Relaxed point defects in CuLiP2N4 (C2221)

Each is one defect in a periodic cell, named by the atoms that it adds and removes. Nearby atoms may have rearranged, and its site needn't be the most stable one. Unless it was free, the lattice is the bulk crystal's, which may come from another functional.

P in place of one Cu atom (Cu15Li16N64P33, charge +1, atomic moments summing to 0.6 μB), loosely relaxed in r2SCAN:
128
Lattice="6.9865 -6.9604 -6.3573 6.9865 6.9604 -6.3573 6.9865 -6.9604 6.3573" pbc="T T T"
P 13.971 -1.332 -11.126
N 12.738 -0.27 -10.851
N 14.266 -2.225 -9.805
N 10.783 1.258 -9.808
P 11.797 -0.004 -9.539
N 10.802 -1.28 -9.277
N 9.245 -3.221 -8.215
N 16.199 -3.208 -8.217
N 12.701 0.293 -8.215
N 9.228 3.843 -8.184
Li 10.486 -4.823 -7.979
P 10.491 -2.173 -7.955
Li 17.481 -4.86 -7.95
Li 13.954 -1.378 -7.941
Li 10.505 2.108 -7.945
N 11.762 -3.201 -7.679
N 13.661 -4.782 -6.636
N 10.188 -1.267 -6.644
P 9.112 -6.856 -6.373
P 12.665 -3.496 -6.357
P 9.176 -0.009 -6.367
Cu 11.967 -0.005 -6.362
Cu 8.511 3.529 -6.361
P 16.15 -6.973 -6.337
Cu 18.947 -6.961 -6.346
Cu 8.484 -3.507 -6.349
Cu 15.465 -3.468 -6.339
N 17.133 -5.687 -6.088
N 9.953 -5.531 -6.088
N 6.694 -2.237 -6.085
N 13.685 -2.246 -6.078
N 10.166 1.275 -6.098
N 8.306 -7.337 -5.056
N 15.247 -7.262 -5.015
N 11.753 -3.787 -5.041
N 8.275 -0.307 -5.04
Li 7.006 -5.587 -4.758
P 17.46 -4.802 -4.765
Li 10.492 -2.087 -4.77
P 7.01 -1.332 -4.782
P 13.964 -1.322 -4.768
Li 7.025 1.365 -4.784
P 10.473 2.165 -4.777
P 13.997 -8.294 -4.686
Li 13.968 -5.611 -4.725
P 10.456 -4.759 -4.744
N 16.208 -3.762 -4.466
N 5.753 -0.273 -4.549
N 12.687 -0.306 -4.503
N 9.215 3.213 -4.506
N 9.238 -3.696 -4.446
N 12.794 -7.291 -4.306
N 10.767 -5.719 -3.482
N 10.764 1.261 -3.463
N 14.306 -9.204 -3.393
N 7.274 -2.204 -3.438
N 14.273 -2.205 -3.439
P 4.777 -0.012 -3.306
Cu 8.993 -6.98 -3.181
Cu 15.986 -6.948 -3.158
Cu 5.513 -3.518 -3.194
P 8.295 -3.459 -3.153
Cu 12.482 -3.485 -3.182
P 15.28 -3.461 -3.161
Cu 8.984 -0.031 -3.164
P 11.767 -0.007 -3.187
Cu 5.486 3.49 -3.198
P 8.301 3.484 -3.181
P 11.795 -6.958 -3.122
N 3.829 -1.303 -3.001
N 10.768 -8.215 -2.872
N 7.297 -4.741 -2.902
N 14.295 -4.729 -2.869
N 10.767 -1.271 -2.9
N 7.3 2.201 -2.921
N 5.676 0.299 -1.947
N 12.676 0.289 -1.867
N 12.653 -6.589 -1.784
N 9.198 -3.179 -1.826
P 3.561 -2.17 -1.671
P 10.474 -9.135 -1.575
Li 13.946 -8.32 -1.573
P 6.987 -5.65 -1.59
P 13.972 -5.629 -1.555
Li 10.487 -4.859 -1.603
P 10.479 -2.167 -1.577
Li 7.032 -1.435 -1.559
Li 13.921 -1.378 -1.589
P 7.025 1.333 -1.603
N 11.743 -10.162 -1.315
N 8.24 -6.691 -1.328
N 15.221 -6.684 -1.311
N 4.808 -3.164 -1.32
N 11.747 -3.2 -1.32
N 8.221 0.251 -1.307
N 3.434 -0.995 -0.423
N 13.668 -11.725 -0.274
N 10.159 -8.242 -0.256
N 6.684 -4.754 -0.267
N 10.185 -1.262 -0.261
P 4.976 -0.069 -0.277
N 13.72 -4.712 -0.244
P 12.665 -10.455 0
P 9.153 -6.969 -0.007
Cu 11.931 -6.953 0.015
P 5.702 -3.482 0.026
Cu 8.472 -3.482 0.018
P 12.664 -3.482 0.003
N 10.149 -5.692 0.249
N 6.717 -2.24 0.342
N 13.654 -2.208 0.271
N 11.742 -10.741 1.314
N 8.232 -7.248 1.31
N 4.748 -3.759 1.317
N 11.736 -3.777 1.312
Li 10.465 -9.109 1.546
Li 6.973 -5.604 1.586
P 10.461 -4.793 1.559
Li 3.487 -2.088 1.629
Li 10.463 -2.116 1.592
N 9.211 -3.775 1.865
N 10.752 -5.718 2.866
Cu 8.965 -6.935 3.156
Cu 5.5 -3.487 3.182
P 8.313 -3.507 3.198
N 7.296 -4.772 3.445
P 6.953 -5.654 4.755
N 8.212 -6.711 5.016

One Cu vacancy (Cu39Li40N160P80, charge -1), relaxed in r2SCAN:
319
Lattice="6.9865 -13.9207 0 13.9731 6.9604 0 3.4933 10.4406 12.7145" pbc="T T T"
Cu 8.488 -10.455 0.002
P 12.662 -10.459 0.001
P 5.682 -10.442 0.001
Cu 4.985 -6.954 0.002
P 9.17 -6.962 -0.001
Cu 11.969 -6.968 -0.001
P 16.157 -6.963 0.002
Cu 18.963 -6.962 0
Cu 8.464 -3.46 0.002
P 12.66 -3.48 0
Cu 15.462 -3.481 0
P 2.225 0 0.001
P 9.149 0 0
Cu 11.958 0.002 -0.001
P 16.159 0.003 0
P 12.665 3.481 0.001
Cu 15.473 3.496 -0.001
N 6.683 -9.173 0.272
N 13.67 -9.186 0.272
N 3.191 -5.693 0.273
N 10.179 -5.697 0.269
N 17.162 -5.695 0.272
N 6.669 -2.199 0.278
N 13.67 -2.215 0.271
N 3.155 1.291 0.271
N 10.17 1.262 0.271
N 13.67 4.746 0.271
N 15.236 -7.252 1.317
N 8.251 -7.246 1.317
N 4.763 -3.768 1.32
N 11.743 -3.766 1.318
N 18.732 -3.769 1.318
N 1.274 -0.288 1.317
N 8.239 -0.283 1.319
N 15.238 -0.286 1.317
N 4.76 3.187 1.321
N 11.743 3.191 1.317
Li 10.486 -9.082 1.589
P 6.987 -8.276 1.59
P 13.971 -8.286 1.586
Li 6.983 -5.584 1.584
Li 13.97 -5.597 1.588
Li 20.984 -5.595 1.586
P 3.496 -4.788 1.589
P 10.478 -4.797 1.586
P 17.468 -4.797 1.589
Li 3.541 -2.065 1.573
Li 10.466 -2.107 1.587
Li 17.47 -2.11 1.589
P 6.952 -1.296 1.597
P 13.972 -1.313 1.587
Li 6.905 1.349 1.572
Li 13.972 1.373 1.589
P 3.496 2.145 1.579
P 10.476 2.161 1.586
Li 10.477 4.845 1.589
P 13.988 5.65 1.584
N 9.226 -10.72 1.871
N 12.706 -7.255 1.858
N 5.722 -7.247 1.861
N 9.212 -3.773 1.857
N 16.202 -3.768 1.859
N 5.735 -0.288 1.917
N 12.706 -0.287 1.859
N 9.213 3.19 1.859
N 16.207 3.201 1.862
N 12.715 6.674 1.86
N 7.289 -9.173 2.908
N 10.782 -5.696 2.904
N 17.768 -5.697 2.906
N 7.289 -2.22 2.905
N 14.274 -2.215 2.904
N 3.791 1.267 2.915
N 10.781 1.265 2.906
N 17.768 1.268 2.906
N 7.289 4.744 2.908
N 14.273 4.745 2.905
P 8.302 -10.439 3.177
Cu 8.988 -6.961 3.179
P 11.787 -6.964 3.175
Cu 15.977 -6.966 3.177
Cu 5.497 -3.47 3.181
P 8.291 -3.479 3.173
Cu 12.48 -3.48 3.177
P 15.281 -3.481 3.175
Cu 19.474 -3.482 3.178
P 4.81 0.003 3.179
Cu 8.976 0.003 3.175
P 11.786 0 3.177
Cu 15.977 0.004 3.176
P 18.775 0.003 3.178
Cu 5.491 3.472 3.18
P 8.292 3.473 3.175
Cu 12.485 3.481 3.174
P 15.285 3.484 3.176
P 11.793 6.959 3.174
Cu 15.981 6.971 3.173
N 14.276 -4.748 3.447
N 17.77 -1.265 3.45
N 14.28 2.214 3.45
N 10.785 5.692 3.449
N 10.78 -8.227 3.453
N 7.291 -4.752 3.45
N 3.793 -1.26 3.465
N 10.781 -1.266 3.45
N 7.284 2.21 3.451
N 14.277 9.178 3.454
N 12.708 -6.676 4.492
N 9.213 -3.197 4.493
N 16.202 -3.192 4.49
N 5.697 0.31 4.529
N 12.708 0.288 4.494
N 19.693 0.286 4.497
N 2.226 3.769 4.504
N 9.214 3.761 4.492
N 16.199 3.768 4.499
N 12.709 7.246 4.495
P 6.986 -5.647 4.767
P 13.973 -5.648 4.765
Li 10.476 -4.852 4.765
Li 17.469 -4.851 4.766
P 10.476 -2.168 4.765
P 17.468 -2.165 4.766
Li 6.97 -1.364 4.762
Li 13.972 -1.368 4.765
Li 20.96 -1.372 4.769
P 6.978 1.317 4.774
P 13.974 1.316 4.765
Li 3.499 2.106 4.766
Li 10.477 2.107 4.766
Li 17.467 2.113 4.768
P 3.493 4.794 4.77
P 10.479 4.789 4.763
P 17.464 4.799 4.772
Li 6.986 5.587 4.765
Li 13.978 5.591 4.764
P 13.973 8.276 4.768
N 8.252 -6.675 5.042
N 11.742 -3.195 5.037
N 18.733 -3.191 5.04
N 8.246 0.287 5.042
N 15.24 0.288 5.038
N 4.761 3.77 5.043
N 11.746 3.764 5.037
N 18.73 3.769 5.045
N 8.252 7.246 5.037
N 15.238 7.25 5.043
N 6.684 -4.747 6.085
N 13.665 -4.749 6.08
N 10.175 -1.268 6.083
N 17.164 -1.266 6.083
N 6.695 2.224 6.092
N 13.671 2.214 6.084
N 3.194 5.695 6.088
N 10.175 5.687 6.081
N 17.158 5.692 6.095
N 13.668 9.174 6.087
Cu 15.459 -3.482 6.339
P 9.172 -6.961 6.359
Cu 11.971 -6.959 6.354
Cu 8.479 -3.481 6.356
P 12.662 -3.48 6.354
Cu 4.979 0.002 6.375
P 9.168 -0.001 6.356
Cu 11.968 0 6.354
P 16.158 0 6.357
Cu 18.958 0.001 6.361
P 5.681 3.483 6.36
Cu 8.481 3.481 6.357
P 12.664 3.48 6.356
Cu 15.463 3.48 6.359
P 19.652 3.48 6.359
P 9.174 6.957 6.354
Cu 11.972 6.959 6.355
P 16.155 6.961 6.361
P 12.662 10.441 6.36
Cu 15.461 10.44 6.361
N 10.177 -5.693 6.628
N 6.685 -2.215 6.633
N 13.666 -2.212 6.62
N 20.655 -2.213 6.633
N 10.175 1.266 6.63
N 17.165 1.266 6.631
N 13.668 4.747 6.63
N 6.685 4.751 6.629
N 10.189 8.215 6.622
N 17.159 8.229 6.635
N 11.744 -3.768 7.672
N 8.252 -0.288 7.677
N 15.236 -0.289 7.671
N 22.226 -0.288 7.676
N 4.759 3.195 7.676
N 11.745 3.192 7.673
N 18.733 3.193 7.677
N 8.255 6.673 7.672
N 15.234 6.676 7.678
N 11.738 10.153 7.673
P 10.48 -4.796 7.948
Li 10.483 -2.11 7.95
P 13.97 -1.319 7.944
P 20.957 -1.313 7.95
Li 6.988 1.371 7.949
Li 13.972 1.367 7.947
Li 20.962 1.371 7.949
P 10.48 2.164 7.948
P 17.466 2.165 7.95
Li 17.465 4.849 7.95
Li 3.494 4.853 7.949
Li 10.481 4.852 7.947
P 6.987 5.65 7.946
P 13.968 5.648 7.948
Li 6.994 8.337 7.95
Li 13.967 8.332 7.949
P 10.47 9.122 7.941
P 17.465 9.129 7.95
Li 17.449 -2.118 7.953
P 6.988 -1.316 7.951
N 9.214 -3.767 8.22
N 12.705 -0.288 8.215
N 19.696 -0.282 8.221
N 9.216 3.194 8.22
N 16.199 3.194 8.219
N 5.72 6.674 8.213
N 12.702 6.674 8.219
N 19.695 6.672 8.225
N 9.189 10.129 8.185
N 16.2 10.156 8.221
N 14.271 -2.221 9.25
N 10.786 1.266 9.265
N 17.77 1.27 9.266
N 7.29 4.747 9.262
N 14.273 4.746 9.264
N 21.264 4.745 9.267
N 3.797 8.224 9.262
N 10.776 8.229 9.263
N 17.768 8.228 9.267
N 14.273 11.708 9.266
P 8.3 -3.482 9.542
Cu 12.488 -3.488 9.539
Cu 8.993 -0.002 9.538
P 11.792 -0.004 9.538
Cu 15.977 -0.011 9.535
P 18.773 -0.002 9.541
Cu 5.497 3.484 9.537
P 8.297 3.483 9.537
Cu 12.48 3.48 9.537
P 15.278 3.478 9.536
Cu 19.471 3.477 9.539
P 4.809 6.96 9.539
Cu 8.984 6.968 9.536
P 11.783 6.966 9.538
Cu 15.972 6.963 9.538
P 18.774 6.961 9.54
P 8.304 10.437 9.536
Cu 12.47 10.439 9.539
P 15.28 10.443 9.54
Cu 15.979 13.922 9.538
N 10.779 -1.264 9.811
N 17.771 -1.262 9.808
N 7.29 2.217 9.81
N 14.273 2.213 9.808
N 21.263 2.214 9.811
N 10.782 5.695 9.806
N 17.767 5.695 9.811
N 7.285 9.174 9.802
N 14.276 9.176 9.809
N 17.77 12.655 9.807
N 5.732 7.241 10.846
N 9.23 10.728 10.796
N 9.222 -3.194 10.855
N 12.714 0.279 10.852
N 19.694 0.289 10.857
N 9.214 3.772 10.856
N 16.199 3.766 10.853
N 19.695 7.249 10.856
N 12.705 7.251 10.853
N 16.201 10.73 10.855
P 10.495 -2.17 11.131
Li 14.018 -1.412 11.143
P 6.989 1.316 11.128
P 13.975 1.308 11.125
P 20.961 1.314 11.128
Li 10.481 2.112 11.126
Li 17.461 2.102 11.13
P 10.479 4.804 11.128
P 17.464 4.793 11.127
Li 6.992 5.602 11.125
Li 13.964 5.593 11.125
Li 20.964 5.59 11.127
P 6.989 8.296 11.137
P 13.967 8.28 11.128
Li 3.517 9.074 11.13
Li 10.409 9.095 11.142
Li 17.464 9.074 11.127
P 10.446 11.736 11.116
P 17.467 11.759 11.126
Li 13.964 12.548 11.129
N 11.755 -3.192 11.399
N 8.253 0.289 11.398
N 15.242 0.288 11.395
N 11.743 3.771 11.397
N 18.73 3.766 11.398
N 15.234 7.249 11.398
N 8.251 7.252 11.395
N 11.732 10.723 11.396
N 18.731 10.729 11.398
N 15.238 14.206 11.398
N 10.179 -1.266 12.445
N 13.668 2.212 12.44
N 20.658 2.215 12.445
N 10.177 5.706 12.442
N 17.161 5.694 12.443
N 6.648 9.15 12.445
N 13.663 9.177 12.444
N 20.659 9.176 12.444
N 10.163 12.639 12.435
N 17.163 12.655 12.444
P 9.168 6.978 12.713
Cu 11.958 13.9 12.712
